Relaxed structures: BaSn3O4

In BaSn3O4, every Sn atom was replaced by Ge or Pb. Each began in the structure of BaSn3O4, and the atoms and the lattice relaxed within its symmetry.

BaSn3O4 (P-62c), relaxed in r2SCAN (VASP):
{"group": "P-62c", "cell": {"a": 7.699, "c": 6.073}, "sites": [["Ba", "2c", "1/3", "2/3", 0.25], ["O", "2d", "1/3", "2/3", 0.75], ["O", "6g", 0, 0.3831, 0], ["Sn", "6h", 0.1626, 0.3457, 0.75]]}

BaSn3O4 (P-62c), relaxed in PBEsol (VASP):
{"group": "P-62c", "cell": {"a": 7.582, "c": 6.036}, "sites": [["Ba", "2c", "1/3", "2/3", 0.25], ["O", "2d", "1/3", "2/3", 0.75], ["O", "6g", 0, 0.3837, 0], ["Sn", "6h", 0.1645, 0.3414, 0.75]]}

BaSn3O4 (P-62c), relaxed in WC (SIESTA):
{"group": "P-62c", "cell": {"a": 7.588, "c": 6.062}, "sites": [["Ba", "2c", "1/3", "2/3", 0.25], ["O", "2d", "1/3", "2/3", 0.75], ["O", "6g", 0, 0.3864, 0], ["Sn", "6h", 0.1652, 0.3387, 0.75]]}

BaGe3O4 (P-62c), relaxed in PBEsol (VASP):
{"group": "P-62c", "cell": {"a": 7.314, "c": 5.686}, "sites": [["Ba", "2c", "1/3", "2/3", 0.25], ["Ge", "6h", 0.16, 0.3479, 0.75], ["O", "2d", "1/3", "2/3", 0.75], ["O", "6g", 0, 0.3696, 0]]}

BaGe3O4 (P-62c), relaxed in WC (SIESTA):
{"group": "P-62c", "cell": {"a": 7.32, "c": 5.73}, "sites": [["Ba", "2c", "1/3", "2/3", 0.25], ["Ge", "6h", 0.1611, 0.3457, 0.75], ["O", "2d", "1/3", "2/3", 0.75], ["O", "6g", 0, 0.3713, 0]]}

BaPb3O4 (P-62c), unstable to distortion according to a learned potential, relaxed in r2SCAN (VASP):
{"group": "P-62c", "cell": {"a": 7.883, "c": 6.239}, "sites": [["Ba", "2c", "1/3", "2/3", 0.25], ["O", "2d", "1/3", "2/3", 0.75], ["O", "6g", 0, 0.3958, 0], ["Pb", "6h", 0.1659, 0.345, 0.75]]}

BaPb3O4 (P-62c), unstable to distortion according to a learned potential, relaxed in PBEsol (VASP):
{"group": "P-62c", "cell": {"a": 7.776, "c": 6.19}, "sites": [["Ba", "2c", "1/3", "2/3", 0.25], ["O", "2d", "1/3", "2/3", 0.75], ["O", "6g", 0, 0.3959, 0], ["Pb", "6h", 0.1673, 0.3416, 0.75]]}

BaPb3O4 (P-62c), unstable to distortion according to a learned potential, relaxed in WC (SIESTA):
{"group": "P-62c", "cell": {"a": 7.779, "c": 6.217}, "sites": [["Ba", "2c", "1/3", "2/3", 0.25], ["O", "2d", "1/3", "2/3", 0.75], ["O", "6g", 0, 0.3986, 0], ["Pb", "6h", 0.1687, 0.3389, 0.75]]}

BaGe3O4 (P-62c), held on the lattice of BaSn3O4, relaxed in r2SCAN (VASP):
{"group": "P-62c", "cell": {"a": 7.699, "c": 6.073}, "sites": [["Ba", "2c", "1/3", "2/3", 0.25], ["Ge", "6h", 0.1469, 0.3674, 0.75], ["O", "2d", "1/3", "2/3", 0.75], ["O", "6g", 0, 0.3885, 0]]}

BaGe3O4 (P-62c), held on the lattice of BaSn3O4, relaxed in PBEsol (VASP):
{"group": "P-62c", "cell": {"a": 7.582, "c": 6.036}, "sites": [["Ba", "2c", "1/3", "2/3", 0.25], ["Ge", "6h", 0.15, 0.3624, 0.75], ["O", "2d", "1/3", "2/3", 0.75], ["O", "6g", 0, 0.385, 0]]}

BaGe3O4 (P-62c), held on the lattice of BaSn3O4, relaxed in WC (SIESTA):
{"group": "P-62c", "cell": {"a": 7.588, "c": 6.062}, "sites": [["Ba", "2c", "1/3", "2/3", 0.25], ["Ge", "6h", 0.1513, 0.3602, 0.75], ["O", "2d", "1/3", "2/3", 0.75], ["O", "6g", 0, 0.3868, 0]]}
